Relaxed surfaces of Sr2RhTaO6 (I4/m)

Miller indices refer to the conventional cell with roughly a = 5.6 Å, c = 8.1 Å. A slab's termination, or an adsorbate's site, needn't be the most stable one. Unless it was free, the lattice is the bulk crystal's, which may come from another functional.

A (001) slab (18 O, 3 Rh, 6 Sr and 3 Ta atoms), relaxed in r2SCAN with the first 10 atoms held:
30
Lattice="5.5927 0 0 0 5.5927 0 0 0 25.4286" pbc="T T F"
Sr 2.796 0 11.728
Sr 0 2.796 11.728
O 2.796 2.796 11.701
O 0 0 11.755
Ta 0 0 13.728
O 1.59 1.167 13.728
O 4.426 1.59 13.728
Rh 2.796 2.796 13.728
O 1.167 4.003 13.728
O 4.003 4.426 13.728
O 0 0 7.622
O 2.796 2.796 7.716
Sr 2.796 0 7.874
Sr 0 2.796 7.874
Rh 0 0 9.661
O 3.99 1.232 9.692
O 1.232 1.603 9.692
Ta 2.796 2.796 9.694
O 4.361 3.99 9.692
O 1.603 4.361 9.692
O 0 0 15.738
O 2.796 2.796 15.723
Sr 2.796 0 15.873
Sr 0 2.796 15.873
Ta 2.796 2.796 17.588
Rh 0 0 17.678
O 1.412 1.441 17.671
O 4.152 1.412 17.671
O 1.441 4.181 17.671
O 4.181 4.152 17.671

A (110) slab (18 O, 3 Rh, 6 Sr and 3 Ta atoms), relaxed in r2SCAN with the first 10 atoms held:
30
Lattice="5.6253 0 0 -0.0651 5.6249 0 0 0 25.6135" pbc="T T F"
O 4.151 4.199 11.655
Rh 0 0 11.954
O 4.184 1.425 11.954
Ta 2.78 2.812 11.954
O 1.377 4.2 11.954
O 1.41 1.426 12.253
Sr 2.813 0 13.931
Sr -0.033 2.812 13.931
O 2.99 3.025 13.903
O 5.35 5.412 13.959
O 1.371 1.387 7.817
Rh 2.783 2.815 8.045
Ta 0.048 0.049 8.127
O 4.238 1.378 8.074
O 1.328 4.254 8.074
O 4.216 4.265 8.223
Sr 5.588 2.837 9.836
Sr 2.772 5.621 9.836
O 0.225 0.228 9.978
O 2.583 2.614 9.966
O 1.361 1.377 15.702
O 4.213 1.379 15.946
O 1.33 4.228 15.946
Ta 5.536 5.6 15.949
Rh 2.776 2.808 15.973
O 4.178 4.227 16.222
Sr 2.744 0.099 17.711
Sr 0.068 2.745 17.711
O 0.17 0.172 17.898
O 2.602 2.632 17.991

A (100) slab (24 O, 4 Rh, 8 Sr and 4 Ta atoms), relaxed in r2SCAN:
40
Lattice="5.5927 0 0 0 8.0013 0 0 0 26.202" pbc="T T F"
O 3.85 0 7.773
O 1.653 4.001 7.927
Sr 2.82 1.934 8.817
Sr 2.82 6.067 8.817
Rh 5.391 0 8.885
O 5.456 2.07 8.88
O 5.456 5.931 8.88
Ta 0.159 4.001 9.024
O 3.933 4.001 9.993
O 1.66 0 10.08
O 4.485 0 10.626
O 1.078 4.001 10.644
Ta 2.74 0 11.682
O 2.801 1.97 11.697
Sr 5.538 1.978 11.745
Rh 2.809 4.001 11.693
O 2.801 6.031 11.697
Sr 5.538 6.023 11.745
O 1.182 0 12.843
O 4.431 4.001 12.904
O 3.958 0 13.299
O 1.615 4.001 13.359
Rh 5.58 0 14.509
Sr 2.851 2.022 14.457
O 5.588 2.03 14.505
Ta 0.056 4.001 14.52
Sr 2.851 5.979 14.457
O 5.588 5.971 14.505
O 1.719 0 15.558
O 3.904 4.001 15.576
O 1.136 4.001 16.122
O 4.456 0 16.209
Ta 2.637 0 17.178
O 2.933 1.931 17.322
Rh 2.998 4.001 17.317
O 2.933 6.071 17.322
Sr 5.569 2.067 17.385
Sr 5.569 5.935 17.385
O 1.144 0 18.275
O 4.539 4.001 18.429

A (121) slab (30 O, 5 Rh, 10 Sr and 5 Ta atoms), relaxed in r2SCAN with the first 17 atoms held:
50
Lattice="5.6253 0 0 2.715 9.3182 0 0 0 27.328" pbc="T T F"
Ta 2.78 5.903 11.878
O 4.184 4.647 12.466
Sr 2.748 9.289 12.474
O 5.35 9.108 12.59
O 1.41 4.775 12.737
Rh 5.625 3.357 13.071
O 4.216 1.938 13.406
O 2.99 6.923 13.552
O 1.442 2.066 13.676
Sr 5.593 6.742 13.668
Ta 2.845 0.81 14.265
Sr 2.813 4.196 14.862
O 6.964 8.872 14.854
O 5.415 4.015 14.977
O 4.19 9 15.124
Rh 2.78 7.582 15.458
O 6.996 6.163 15.793
O 2.788 5.786 7.429
O 5.437 0.572 7.865
Sr 2.918 0.598 7.989
Rh 2.834 4.229 8.248
O 1.621 2.639 8.733
O 5.708 7.627 8.837
O 4.283 2.967 8.931
Sr 2.705 7.671 8.988
Ta 5.683 1.682 9.396
Sr 5.588 5.146 9.989
O 1.358 0.342 10.134
O 2.536 4.949 10.139
O 4.218 0.567 10.314
Rh 5.568 8.411 10.674
O 4.18 6.995 11.069
Sr 2.825 2.514 11.213
O 5.853 2.701 11.169
O 7.033 7.174 11.316
Sr 5.687 1.765 15.935
O 3.094 1.81 15.999
O 4.205 6.282 16.117
Ta 5.634 5.003 16.775
Sr 5.609 8.315 17.091
O 1.498 3.783 17.206
O 2.569 8.207 17.377
O 4.24 3.881 17.57
Rh 2.863 2.432 17.868
O 1.468 1.03 18.26
O 5.884 6.141 18.276
Sr 2.778 5.912 18.437
O 4.099 1.023 18.663
Ta 0.028 0.019 18.853
O 2.945 8.021 20.07

A (103) slab (30 O, 5 Rh, 10 Sr and 5 Ta atoms), relaxed in r2SCAN with the first 16 atoms held:
50
Lattice="5.5927 0 0 -2.7963 9.2941 0 0 0 27.3372" pbc="T T F"
Rh 2.796 4.246 11.813
O 4.426 3.157 12.333
O 0 7.62 12.391
Sr 2.796 7.631 12.415
O 1.59 2.775 12.515
Ta 0 1.722 13.017
O 4.003 0.669 13.519
Sr 0 5.107 13.619
O 2.796 5.119 13.643
O 1.167 0.287 13.701
Rh 0 8.492 14.221
O 1.629 7.403 14.74
O 0 2.571 14.798
Sr 2.796 2.583 14.823
O -1.207 7.021 14.922
Ta 2.796 5.968 15.424
O 2.945 3.757 7.232
Ta 2.706 2.39 8.388
O 1.011 1.638 8.548
Sr 2.831 5.823 8.812
O 3.998 1.145 8.85
O 0.043 5.691 8.932
Rh -0.007 0.05 9.371
O 2.735 3.437 9.942
O -1.207 8.175 9.872
O 1.646 7.8 10.046
Sr -0.017 3.483 10.15
Ta 0.009 6.78 10.486
O -1.597 5.712 11.095
O -0.002 0.863 11.201
Sr 2.783 0.699 11.336
O 1.176 5.361 11.355
O 1.217 4.943 15.954
O 2.725 0.034 16.082
Sr 0 0.079 16.067
O 3.966 4.553 16.083
Rh -0.012 3.478 16.634
O 1.587 2.35 17.125
O 4.352 1.979 17.208
O 2.861 6.805 17.245
Sr -0.017 6.765 17.285
Ta 2.777 0.943 17.928
O 1.111 0.005 18.442
O -0.01 4.347 18.449
Sr 2.789 4.289 18.365
O 1.228 8.842 18.475
Rh 2.778 7.691 19.085
Sr -0.039 2.057 19.366
O 2.907 2.03 19.495
O 2.963 6.184 19.966

A (001) slab (36 O, 6 Rh, 12 Sr and 6 Ta atoms), relaxed in r2SCAN with the first 28 atoms held:
60
Lattice="5.5927 0 0 0 11.1853 0 0 0 27.4559" pbc="T T F"
Sr 2.796 0 11.728
Sr 0 2.796 11.728
O 2.796 2.796 11.701
Sr 2.796 5.593 11.728
Sr 0 8.389 11.728
O 2.796 8.389 11.701
O 0 0 11.755
O 0 5.593 11.755
Ta 0 0 13.728
O 1.59 1.167 13.728
O 4.426 1.59 13.728
Rh 2.796 2.796 13.728
O 1.167 4.003 13.728
O 4.003 4.426 13.728
Ta 0 5.593 13.728
O 1.59 6.76 13.728
O 4.426 7.183 13.728
Rh 2.796 8.389 13.728
O 1.167 9.596 13.728
O 4.003 10.018 13.728
O 0 0 15.701
Sr 2.796 0 15.728
Sr 0 2.796 15.728
O 0 5.593 15.701
Sr 2.796 5.593 15.728
Sr 0 8.389 15.728
O 2.796 2.796 15.755
O 2.796 8.389 15.755
O 0.046 10.933 7.656
O 2.801 8.618 7.777
Sr 5.577 8.601 7.952
Sr 2.728 11.092 7.964
Rh 0.002 0.043 9.636
O 4.013 1.348 9.574
O 1.387 1.549 9.566
O 4.105 6.914 9.73
O 1.235 7.153 9.723
Ta 2.795 8.333 9.676
Ta 2.793 2.855 9.841
O 4.281 4.068 9.81
O 1.522 4.289 9.81
Rh 5.586 5.568 9.807
O 4.279 9.693 9.808
O 1.516 9.896 9.816
Rh 0.007 0.025 17.649
O 4.071 1.303 17.646
O 1.311 1.525 17.646
Ta 2.799 2.738 17.615
O 4.077 6.882 17.64
O 1.313 7.085 17.647
O 4.358 9.625 17.733
O 1.488 9.864 17.726
Rh 5.591 5.55 17.82
Ta 2.798 8.445 17.78
O 4.206 4.044 17.89
O 1.58 4.245 17.882
Sr 2.865 5.686 19.492
Sr 0.016 8.177 19.504
O 2.791 8.16 19.679
O 5.546 5.845 19.8
